Relaxed structures from a DFT study of interstitial H at the 90° Shockley partial in Ge (Fd-3m)

They can include metastable forms and reference structures, such as a clean host or a free molecule. Learned potentials proposed many of the starting structures, and made any amorphous part.

The defect in the dipole's cell (Ge576H, net moment 1 μB), relaxed in r2SCAN:
577
Lattice="19.6782 -19.7375 0.0104 21.9969 19.7375 -0.0297 0 0 16.0607" pbc="T T T"
Ge 20.522 -16.854 0.011
Ge 22.8 -16.017 0.012
Ge 22.703 -13.56 0.008
Ge 15.761 -13.548 0.006
Ge 18.076 -12.725 0.01
Ge 24.981 -12.694 0.006
Ge 11.011 -10.298 0.015
Ge 18.033 -10.259 0.008
Ge 24.951 -10.252 0.003
Ge 20.353 -9.445 0.005
Ge 20.375 -6.984 0.007
Ge 27.267 -6.996 -0.005
Ge 15.733 -6.157 0.001
Ge 22.698 -6.165 0.002
Ge 29.575 -6.197 0.016
Ge 8.613 -6.146 0.008
Ge 29.603 -3.753 0.026
Ge 36.32 -3.787 -0.014
Ge 15.831 -3.688 0.001
Ge 22.794 -3.703 0.002
Ge 3.83 -2.878 0.02
Ge 18.203 -2.877 0.001
Ge 25.123 -2.885 -0.007
Ge 18.515 -0.425 0.009
Ge 1.135 0.415 0.029
Ge 20.848 0.418 -0.011
Ge 7.678 2.917 -0.005
Ge 21.142 2.871 0
Ge 14.357 3.02 0.017
Ge 30.526 3.586 -0.009
Ge 23.487 3.701 -0.003
Ge 16.659 3.767 0.003
Ge 30.646 6.087 0.021
Ge 16.721 6.203 0.006
Ge 23.605 6.163 -0.002
Ge 33.009 6.931 -0.015
Ge 19.026 7.009 -0.002
Ge 25.948 6.972 -0.001
Ge 25.981 9.442 -0.004
Ge 12.161 9.459 -0.013
Ge 19.047 9.457 0.001
Ge 14.459 10.259 0.024
Ge 21.35 10.283 -0.007
Ge 28.315 10.26 0.007
Ge 21.315 12.74 -0.009
Ge 28.29 12.738 -0.006
Ge 16.718 13.515 -0.013
Ge 23.62 13.564 -0.012
Ge 23.525 16.024 -0.013
Ge 18.897 16.834 -0.016
Ge 3.5 -0.414 0.08
Ge 7.952 0.448 0.071
Ge 14.432 12.692 0.059
Ge 31.913 -2.977 0.159
Ge 13.923 0.643 0.274
Ge 32.459 -0.627 0.69
Ge 11.604 0.649 1.304
Ge 34.777 -0.605 1.732
Ge 11.045 3.002 1.841
Ge 12.199 -6.083 1.942
Ge 12.233 -3.577 1.874
Ge 24.328 0.405 1.939
Ge 8.721 7.068 1.937
Ge 17.074 -16.85 2.018
Ge 19.364 -16.013 2.022
Ge 19.246 -13.556 2.017
Ge 26.13 -13.527 1.999
Ge 14.561 -12.741 2.017
Ge 21.546 -12.733 2.014
Ge 14.535 -10.258 2.008
Ge 21.504 -10.278 2.011
Ge 28.38 -10.248 1.983
Ge 30.692 -9.493 2.002
Ge 9.84 -9.439 2.024
Ge 16.866 -9.437 2.019
Ge 23.804 -9.449 2.012
Ge 30.682 -7.075 2.01
Ge 16.887 -6.964 2.022
Ge 23.82 -7.003 2.011
Ge 9.845 -6.928 2.011
Ge 19.228 -6.158 2.017
Ge 26.126 -6.195 2.004
Ge 26.195 -3.752 2.005
Ge 5.034 -3.689 2.033
Ge 19.327 -3.694 2.021
Ge 28.497 -2.974 2.041
Ge 35.214 -3 2.01
Ge 21.673 -2.872 2.01
Ge 7.356 -2.828 2.043
Ge 14.676 -2.816 1.987
Ge 28.705 -0.536 1.96
Ge 21.958 -0.418 1.991
Ge 17.488 0.425 2.039
Ge 39.377 0.421 1.984
Ge 4.274 2.886 2.014
Ge 17.714 2.882 2.015
Ge 24.64 2.858 1.995
H 32.995 2.947 2.031
Ge 27.032 3.642 1.989
Ge 20.034 3.706 2.011
Ge 34.566 3.683 1.973
Ge 6.517 3.769 1.98
Ge 13.273 3.899 1.997
Ge 27.121 6.124 1.997
Ge 34.232 6.135 1.989
Ge 20.144 6.164 2.007
Ge 13.301 6.304 2.011
Ge 29.482 6.923 2.037
Ge 15.609 7.037 2.014
Ge 22.464 6.994 2.005
Ge 29.506 9.428 2.013
Ge 15.612 9.465 2.026
Ge 22.499 9.457 2.004
Ge 17.904 10.284 2.008
Ge 24.821 10.279 2.002
Ge 17.865 12.728 2.007
Ge 24.795 12.746 2
Ge 20.153 13.557 2
Ge 27.116 13.579 2.002
Ge 20.053 16.007 1.992
Ge 22.333 16.847 1.992
Ge 22.024 19.31 2
Ge 32.969 -6.276 2.104
Ge 15.175 -0.385 2.084
Ge 4.674 0.434 2.087
Ge 31.281 2.625 2.116
Ge 32.951 -3.851 2.165
Ge 7.088 -0.357 2.196
Ge 30.965 0.237 2.413
Ge 11.74 -0.357 3.607
Ge 35.776 0.363 3.828
Ge 11.13 -2.765 3.909
Ge 38.186 -0.435 3.935
Ge 9.891 3.855 3.861
Ge 9.876 6.278 3.921
Ge 20.53 -16.85 4.032
Ge 22.805 -16.01 4.032
Ge 15.752 -13.571 4.024
Ge 22.698 -13.56 4.023
Ge 18.069 -12.741 4.025
Ge 24.984 -12.73 4.017
Ge 11.011 -10.306 4.024
Ge 18.033 -10.275 4.022
Ge 24.941 -10.287 4.016
Ge 20.352 -9.457 4.021
Ge 27.233 -9.47 3.999
Ge 13.341 -9.425 4.007
Ge 20.377 -6.996 4.02
Ge 27.229 -7.045 4.011
Ge 13.352 -6.922 3.985
Ge 29.539 -6.316 4.016
Ge 22.695 -6.169 4.018
Ge 8.683 -6.058 4.03
Ge 15.715 -6.128 4.027
Ge 29.556 -3.914 4.03
Ge 36.332 -3.764 4.04
Ge 22.79 -3.712 4.016
Ge 15.786 -3.647 4.035
Ge 8.67 -3.536 4.023
Ge 3.801 -2.888 4.031
Ge 18.18 -2.862 4.03
Ge 25.109 -2.893 4.011
Ge 3.48 -0.424 4.036
Ge 25.323 -0.435 3.992
Ge 1.155 0.424 4.011
Ge 20.865 0.416 4.035
Ge 27.634 0.362 3.951
Ge 35.599 2.839 4.018
Ge 14.293 2.909 3.981
Ge 21.155 2.871 4.015
Ge 7.627 3.016 4.014
Ge 16.604 3.713 4.018
Ge 23.501 3.698 4.006
Ge 37.892 3.7 4.015
Ge 16.698 6.167 4.02
Ge 23.618 6.165 4.007
Ge 33.01 6.92 4.011
Ge 19.007 6.986 4.013
Ge 25.963 6.978 4.004
Ge 12.163 7.073 4.015
Ge 19.036 9.438 4.011
Ge 12.154 9.492 4.022
Ge 26.001 9.459 4.004
Ge 14.467 10.248 4.041
Ge 21.339 10.271 4.012
Ge 28.34 10.294 4.013
Ge 21.305 12.729 4.008
Ge 28.338 12.791 4.004
Ge 16.717 13.53 4.023
Ge 23.608 13.553 4.005
Ge 23.504 16.01 3.999
Ge 18.903 16.85 3.998
Ge 18.494 -0.409 4.087
Ge 14.033 0.446 4.063
Ge 28.098 2.802 4.058
Ge 30.643 6.076 4.07
Ge 14.449 12.67 4.076
Ge 31.787 -3.015 4.188
Ge 30.509 3.574 4.201
Ge 8.052 0.627 4.3
Ge 31.205 -0.674 4.733
Ge 10.361 0.64 5.342
Ge 28.893 -0.659 5.761
Ge 34.892 -0.448 5.945
Ge 39.361 0.411 5.945
Ge 10.925 2.981 5.869
Ge 19.361 -16.024 6.049
Ge 19.239 -13.564 6.037
Ge 26.129 -13.512 6.039
Ge 14.564 -12.738 6.027
Ge 21.541 -12.74 6.034
Ge 14.532 -10.26 6.013
Ge 21.499 -10.284 6.032
Ge 28.387 -10.26 6.002
Ge 23.8 -9.459 6.024
Ge 30.686 -9.463 6.039
Ge 9.84 -9.447 6.034
Ge 16.865 -9.445 6.026
Ge 16.891 -6.976 6.023
Ge 23.814 -7.013 6.026
Ge 30.679 -7.044 6.047
Ge 9.845 -6.94 6.033
Ge 19.231 -6.167 6.026
Ge 26.118 -6.211 6.019
Ge 12.192 -6.09 6.009
Ge 26.17 -3.776 6.023
Ge 5.016 -3.712 6.028
Ge 19.335 -3.706 6.026
Ge 12.22 -3.588 5.985
Ge 28.472 -3.037 6.012
Ge 21.68 -2.877 6.025
Ge 35.166 -2.918 6.024
Ge 7.318 -2.824 6.019
Ge 21.969 -0.425 6.039
Ge 24.299 0.418 6.021
Ge 4.28 2.898 6.029
Ge 17.7 2.875 6.029
Ge 24.601 2.871 6.034
Ge 13.233 3.744 5.997
Ge 20.03 3.7 6.021
Ge 26.964 3.682 6.039
Ge 34.322 3.669 6.012
Ge 6.528 3.792 6.043
Ge 34.241 6.144 6.016
Ge 13.269 6.189 6.006
Ge 20.14 6.162 6.021
Ge 27.108 6.152 6.021
Ge 8.737 7.046 5.957
Ge 15.574 6.993 6.028
Ge 22.465 6.985 6.016
Ge 29.468 6.959 6.049
Ge 15.594 9.433 6.045
Ge 22.498 9.447 6.016
Ge 29.499 9.448 6.027
Ge 17.895 10.252 6.019
Ge 24.821 10.265 6.014
Ge 17.868 12.695 6.015
Ge 24.789 12.733 6.01
Ge 20.148 13.558 6.013
Ge 27.107 13.56 6.011
Ge 20.058 16.016 6.01
Ge 22.341 16.851 6.008
Ge 22.046 19.317 5.982
Ge 17.071 -16.861 6.052
Ge 32.978 -6.269 6.091
Ge 32.95 -3.849 6.144
Ge 14.63 -2.813 6.068
Ge 6.806 -0.386 6.129
Ge 4.504 0.431 6.068
Ge 17.315 0.431 6.096
Ge 31.99 2.794 6.124
Ge 14.891 -0.346 6.203
Ge 32.608 0.383 6.42
Ge 10.23 -0.39 7.62
Ge 10.85 -2.803 7.915
Ge 27.933 0.341 7.857
Ge 36.038 0.382 7.922
Ge 9.896 3.842 7.91
Ge 22.807 -16.016 8.049
Ge 15.744 -13.564 8.042
Ge 22.706 -13.559 8.041
Ge 18.062 -12.735 8.044
Ge 24.983 -12.692 8.038
Ge 11.011 -10.297 8.045
Ge 18.026 -10.268 8.04
Ge 24.953 -10.251 8.035
Ge 13.347 -9.454 8.023
Ge 20.348 -9.449 8.038
Ge 27.253 -9.434 8.01
Ge 13.377 -6.966 8
Ge 20.374 -6.987 8.039
Ge 27.269 -6.995 8.026
Ge 15.731 -6.159 8.032
Ge 22.698 -6.165 8.035
Ge 29.576 -6.195 8.049
Ge 8.613 -6.146 8.038
Ge 36.319 -3.791 8.009
Ge 8.529 -3.67 8.027
Ge 15.83 -3.689 8.034
Ge 22.798 -3.703 8.037
Ge 18.2 -2.879 8.033
Ge 25.129 -2.88 8.028
Ge 18.513 -0.426 8.041
Ge 25.508 -0.435 7.962
Ge 38.343 -0.434 7.983
Ge 20.844 0.418 8.023
Ge 28.202 2.809 7.984
Ge 35.53 2.821 8.025
Ge 7.682 2.917 8.024
Ge 21.135 2.871 8.037
Ge 14.355 3.021 8.046
Ge 23.478 3.703 8.039
Ge 37.837 3.708 8.022
Ge 16.655 3.768 8.033
Ge 30.652 6.086 8.042
Ge 16.72 6.204 8.037
Ge 23.606 6.164 8.03
Ge 9.87 6.263 7.965
Ge 33.002 6.934 8.019
Ge 12.167 7.037 8.009
Ge 19.024 7.011 8.029
Ge 25.951 6.974 8.031
Ge 25.982 9.443 8.028
Ge 12.161 9.457 8.017
Ge 19.046 9.459 8.031
Ge 21.349 10.284 8.023
Ge 28.316 10.258 8.038
Ge 21.314 12.741 8.021
Ge 28.29 12.737 8.025
Ge 16.719 13.511 8.014
Ge 23.619 13.564 8.019
Ge 23.523 16.024 8.018
Ge 18.893 16.836 8.014
Ge 20.531 -16.855 8.054
Ge 29.607 -3.75 8.058
Ge 3.83 -2.879 8.051
Ge 3.5 -0.415 8.113
Ge 1.135 0.415 8.063
Ge 7.953 0.448 8.101
Ge 30.621 3.583 8.063
Ge 14.46 10.256 8.054
Ge 14.433 12.688 8.089
Ge 31.917 -2.986 8.184
Ge 13.922 0.643 8.304
Ge 32.478 -0.642 8.706
Ge 11.604 0.65 9.335
Ge 34.789 -0.627 9.752
Ge 12.231 -3.578 9.905
Ge 11.045 3.002 9.871
Ge 17.054 -16.853 10.049
Ge 19.244 -13.557 10.047
Ge 26.133 -13.526 10.029
Ge 14.511 -12.795 10.047
Ge 21.546 -12.731 10.045
Ge 14.505 -10.298 10.039
Ge 21.508 -10.274 10.042
Ge 28.382 -10.248 10.013
Ge 16.844 -9.463 10.049
Ge 30.694 -9.495 10.033
Ge 23.81 -9.439 10.043
Ge 30.684 -7.077 10.04
Ge 23.834 -6.988 10.041
Ge 9.844 -6.928 10.041
Ge 19.219 -6.17 10.048
Ge 26.144 -6.171 10.034
Ge 12.197 -6.083 9.972
Ge 26.232 -3.717 10.036
Ge 35.218 -3.016 10.039
Ge 21.67 -2.876 10.041
Ge 14.674 -2.816 10.018
Ge 28.801 -0.453 9.993
Ge 21.958 -0.421 10.022
Ge 24.33 0.405 9.97
Ge 39.368 0.42 10.016
Ge 4.287 2.886 10.043
Ge 17.706 2.883 10.046
Ge 24.65 2.859 10.025
Ge 34.177 3.531 10.025
Ge 27.049 3.643 10.019
Ge 20.023 3.709 10.042
Ge 6.526 3.77 10.01
Ge 13.273 3.899 10.028
Ge 27.128 6.125 10.027
Ge 34.166 6.052 10.021
Ge 20.142 6.166 10.037
Ge 13.301 6.304 10.041
Ge 15.609 7.037 10.045
Ge 22.463 6.997 10.035
Ge 8.723 7.068 9.968
Ge 29.508 9.424 10.043
Ge 22.498 9.459 10.034
Ge 17.903 10.285 10.039
Ge 24.82 10.28 10.032
Ge 17.863 12.729 10.037
Ge 24.795 12.747 10.03
Ge 20.151 13.558 10.03
Ge 27.116 13.578 10.032
Ge 20.049 16.008 10.022
Ge 22.329 16.847 10.022
Ge 22.018 19.31 10.031
Ge 19.351 -16.014 10.053
Ge 9.84 -9.438 10.054
Ge 16.875 -6.983 10.052
Ge 32.97 -6.279 10.134
Ge 5.035 -3.69 10.063
Ge 19.322 -3.702 10.052
Ge 28.544 -2.915 10.074
Ge 7.357 -2.829 10.073
Ge 15.172 -0.385 10.115
Ge 4.677 0.433 10.118
Ge 17.484 0.425 10.069
Ge 31.71 2.762 10.143
Ge 29.491 6.919 10.067
Ge 15.612 9.464 10.057
Ge 32.953 -3.855 10.194
Ge 7.09 -0.358 10.227
Ge 31.095 0.354 10.443
Ge 11.74 -0.357 11.637
Ge 11.129 -2.765 11.939
Ge 35.758 0.353 11.859
Ge 9.894 3.854 11.893
Ge 20.542 -16.85 12.048
Ge 15.736 -13.583 12.048
Ge 24.987 -12.727 12.046
Ge 24.945 -10.284 12.045
Ge 20.348 -9.459 12.049
Ge 27.236 -9.466 12.028
Ge 13.337 -9.428 12.038
Ge 20.377 -6.998 12.049
Ge 27.235 -7.039 12.04
Ge 13.351 -6.923 12.014
Ge 29.545 -6.308 12.044
Ge 22.696 -6.167 12.047
Ge 22.796 -3.71 12.043
Ge 25.118 -2.887 12.038
Ge 25.342 -0.43 12.015
Ge 38.175 -0.436 11.967
Ge 1.155 0.423 12.039
Ge 27.656 0.379 11.97
Ge 35.493 2.824 12.008
Ge 14.291 2.909 12.013
Ge 21.149 2.871 12.039
Ge 7.63 3.016 12.045
Ge 16.601 3.714 12.05
Ge 23.494 3.7 12.025
Ge 37.821 3.686 12.017
Ge 23.618 6.167 12.035
Ge 9.878 6.277 11.952
Ge 33.002 6.923 12.039
Ge 19.006 6.988 12.043
Ge 25.966 6.979 12.031
Ge 12.164 7.072 12.046
Ge 19.035 9.44 12.042
Ge 26.001 9.459 12.033
Ge 21.338 10.272 12.042
Ge 28.341 10.293 12.042
Ge 21.305 12.729 12.038
Ge 28.338 12.79 12.034
Ge 23.608 13.553 12.035
Ge 23.503 16.01 12.028
Ge 18.899 16.849 12.029
Ge 22.814 -16.008 12.054
Ge 22.702 -13.558 12.051
Ge 18.057 -12.749 12.052
Ge 11.009 -10.304 12.056
Ge 18.026 -10.282 12.05
Ge 8.682 -6.058 12.06
Ge 15.712 -6.13 12.056
Ge 29.568 -3.903 12.058
Ge 36.331 -3.767 12.075
Ge 15.784 -3.648 12.064
Ge 8.67 -3.536 12.054
Ge 3.801 -2.889 12.06
Ge 18.177 -2.863 12.059
Ge 3.48 -0.425 12.065
Ge 18.492 -0.41 12.116
Ge 14.032 0.447 12.093
Ge 20.862 0.416 12.062
Ge 28.157 2.81 12.066
Ge 30.647 6.079 12.11
Ge 16.698 6.168 12.051
Ge 12.155 9.49 12.052
Ge 14.467 10.248 12.073
Ge 14.448 12.671 12.109
Ge 16.717 13.528 12.056
Ge 31.796 -3.002 12.215
Ge 30.609 3.575 12.184
Ge 8.054 0.627 12.331
Ge 31.23 -0.65 12.75
Ge 10.362 0.64 13.373
Ge 28.908 -0.65 13.781
Ge 10.925 2.981 13.902
Ge 17.076 -16.859 14.035
Ge 19.365 -16.023 14.049
Ge 14.532 -10.259 14.043
Ge 28.388 -10.259 14.031
Ge 26.121 -6.207 14.047
Ge 12.192 -6.09 14.038
Ge 12.219 -3.587 14.014
Ge 28.479 -3.028 14.038
Ge 7.318 -2.824 14.049
Ge 34.89 -0.447 13.987
Ge 24.301 0.418 14.04
Ge 39.358 0.41 13.971
Ge 24.604 2.871 14.04
Ge 13.233 3.744 14.03
Ge 20.03 3.7 14.048
Ge 26.966 3.681 14.032
Ge 34.242 6.144 14.04
Ge 13.269 6.189 14.037
Ge 20.14 6.161 14.049
Ge 8.737 7.046 13.986
Ge 22.465 6.985 14.045
Ge 22.498 9.447 14.046
Ge 24.82 10.265 14.043
Ge 17.867 12.696 14.049
Ge 24.789 12.732 14.039
Ge 20.148 13.557 14.044
Ge 27.107 13.56 14.04
Ge 20.059 16.015 14.039
Ge 22.341 16.85 14.038
Ge 22.044 19.317 14.011
Ge 19.24 -13.563 14.06
Ge 26.129 -13.511 14.069
Ge 14.565 -12.737 14.055
Ge 21.542 -12.739 14.06
Ge 21.5 -10.282 14.059
Ge 23.802 -9.457 14.051
Ge 30.687 -9.463 14.067
Ge 9.839 -9.445 14.066
Ge 16.865 -9.444 14.055
Ge 16.891 -6.976 14.052
Ge 23.817 -7.01 14.055
Ge 30.679 -7.043 14.076
Ge 9.845 -6.939 14.063
Ge 32.976 -6.262 14.121
Ge 19.231 -6.167 14.054
Ge 26.176 -3.771 14.05
Ge 5.016 -3.712 14.057
Ge 19.335 -3.706 14.052
Ge 21.68 -2.876 14.051
Ge 35.166 -2.917 14.062
Ge 14.63 -2.813 14.097
Ge 21.971 -0.424 14.061
Ge 4.504 0.431 14.096
Ge 17.315 0.431 14.126
Ge 4.28 2.899 14.056
Ge 17.7 2.875 14.058
Ge 34.326 3.669 14.058
Ge 6.529 3.792 14.072
Ge 27.107 6.151 14.051
Ge 15.574 6.993 14.06
Ge 29.466 6.96 14.083
Ge 15.594 9.433 14.077
Ge 29.498 9.45 14.059
Ge 17.894 10.252 14.052
Ge 32.948 -3.839 14.178
Ge 6.806 -0.386 14.158
Ge 14.89 -0.346 14.233
Ge 31.993 2.798 14.18
Ge 32.607 0.387 14.467
Ge 10.23 -0.39 15.651
Ge 10.851 -2.803 15.946
Ge 27.918 0.327 15.88
Ge 9.893 3.842 15.942
Ge 27.252 -9.435 16.038
Ge 13.378 -6.963 16.029
Ge 25.497 -0.439 15.985
Ge 38.349 -0.437 16.016
Ge 36.047 0.38 15.959
Ge 28.144 2.801 15.994
Ge 35.652 2.835 15.999
Ge 37.92 3.727 16.019
Ge 9.869 6.264 15.996
Ge 12.167 7.038 16.04
Ge 13.351 -9.45 16.054
Ge 8.528 -3.669 16.058
